Relaxed structures: Fm-3m Al(110) on P21/c LaTaO4(100)

4 cells of Al(110) on 1 of LaTaO4(100), with [1-10] along [010]; the film is strained by −1.1% and −2.0% in the plane and +1.8% along its normal. The learned potential PET-MAD placed the film on the substrate, for up to three pairs of terminations. DFT then relaxed up to 6 Å on each side of the interface, with the rest of the substrate held and the rest of the film rigid, and the same atoms of each slab alone.

The interface (Al36La12O48Ta12), relaxed in r2SCAN+rVV10:
108
Lattice="5.5612 0 0 0 7.7989 0 0 0 48" pbc="T T F"
O 0.044 1.826 7.15
O 2.738 5.723 7.151
O 2.841 1.549 7.466
O 5.502 5.449 7.466
La 4.105 3.585 7.762
La 4.237 7.484 7.77
Ta 1.314 1.712 8.578
Ta 1.468 5.61 8.579
O 1.811 3.674 8.672
O 0.972 7.573 8.668
O 5.115 2.254 9.599
O 3.227 6.155 9.601
O 2.341 1.475 10.31
O 0.441 5.376 10.311
O 4.637 0.027 11.2
Ta 4.073 1.917 11.219
O 3.706 3.927 11.202
Ta 4.27 5.817 11.22
La 1.271 0.104 12.529
O 5.506 2.197 12.48
La 1.509 4.004 12.529
O 2.836 6.096 12.48
O 2.873 1.884 12.822
O 5.469 5.783 12.822
O 0.092 0.253 14.573
O 2.689 4.153 14.573
La 4.052 2.033 14.866
O 0.056 3.839 14.915
La 4.29 5.932 14.866
O 2.725 7.739 14.915
Ta 1.301 0.177 16.178
O 1.86 2.111 16.183
Ta 1.479 4.077 16.178
O 0.921 6.011 16.183
O 5.09 0.714 17.028
O 3.252 4.613 17.028
O 0.471 3.814 17.834
O 2.31 7.713 17.834
Ta 4.082 0.451 18.684
O 3.702 2.416 18.679
Ta 4.26 4.35 18.684
O 4.64 6.316 18.679
O 5.506 0.688 19.947
O 2.836 4.587 19.947
La 1.509 2.494 19.996
La 1.271 6.394 19.996
O 2.873 0.375 20.289
O 5.469 4.274 20.289
O 2.689 2.643 22.04
O 0.092 6.543 22.04
La 4.052 0.524 22.333
La 4.29 4.423 22.333
O 0.056 2.33 22.381
O 2.725 6.23 22.381
Ta 1.483 2.57 23.636
Ta 1.298 6.47 23.636
O 1.835 0.597 23.674
O 0.947 4.497 23.675
O 3.234 2.99 24.567
O 5.109 6.893 24.567
O 0.5 2.363 25.331
O 2.283 6.265 25.33
O 3.835 0.801 26.23
Ta 4.256 2.726 26.215
O 4.51 4.7 26.225
Ta 4.088 6.626 26.215
La 1.498 0.818 27.137
La 1.286 4.717 27.13
O 2.826 2.893 27.586
O 5.52 6.789 27.585
O 5.527 2.653 27.784
O 2.818 6.549 27.784
Al 2.814 2.799 29.522
Al 5.533 6.697 29.522
Al 5.541 2.734 29.598
Al 2.806 6.631 29.597
Al 1.407 0.811 30.785
Al 1.379 4.711 30.787
Al 4.16 0.811 30.86
Al 4.187 4.711 30.862
Al 0.009 2.754 32.377
Al 2.775 2.764 32.358
Al 0.011 6.665 32.358
Al 2.777 6.655 32.377
Al 1.393 0.809 33.787
Al 4.176 0.81 33.785
Al 1.395 4.709 33.786
Al 4.173 4.71 33.784
Al 0.004 2.761 35.255
Al 2.784 2.761 35.255
Al 0.004 6.66 35.255
Al 2.784 6.66 35.255
Al 1.396 0.809 36.711
Al 4.176 0.809 36.711
Al 1.396 4.709 36.711
Al 4.176 4.709 36.711
Al 0.006 2.761 38.11
Al 2.786 2.761 38.11
Al 0.006 6.66 38.11
Al 2.786 6.66 38.11
Al 1.396 0.81 39.583
Al 4.177 0.81 39.583
Al 1.396 4.71 39.583
Al 4.177 4.71 39.583
Al 0.006 2.761 40.945
Al 2.787 2.761 40.945
Al 0.006 6.661 40.945
Al 2.787 6.661 40.945

The strained slab of Fm-3m Al(110) alone (Al36), relaxed in r2SCAN+rVV10:
36
Lattice="5.5612 0 0 0 7.7989 0 0 0 25.6" pbc="T T F"
Al 0.001 2.752 7.158
Al 2.781 2.752 7.158
Al 0.001 6.651 7.158
Al 2.781 6.651 7.158
Al 1.391 0.802 8.467
Al 4.171 0.802 8.467
Al 1.391 4.701 8.467
Al 4.172 4.701 8.467
Al 0 2.752 9.928
Al 2.781 2.752 9.928
Al 0 6.651 9.928
Al 2.781 6.651 9.928
Al 1.39 0.802 11.336
Al 4.171 0.802 11.336
Al 1.39 4.701 11.336
Al 4.171 4.701 11.336
Al 2.78 2.752 12.794
Al 5.561 2.752 12.794
Al 2.78 6.651 12.794
Al 5.561 6.651 12.794
Al 1.391 0.8 14.249
Al 4.172 0.8 14.249
Al 1.391 4.7 14.249
Al 4.172 4.7 14.249
Al 0.001 2.752 15.648
Al 2.782 2.752 15.648
Al 0.001 6.651 15.648
Al 2.782 6.651 15.648
Al 1.392 0.801 17.121
Al 4.173 0.801 17.121
Al 1.392 4.701 17.121
Al 4.173 4.701 17.121
Al 0.002 2.752 18.484
Al 2.783 2.752 18.484
Al 0.002 6.652 18.484
Al 2.783 6.652 18.484
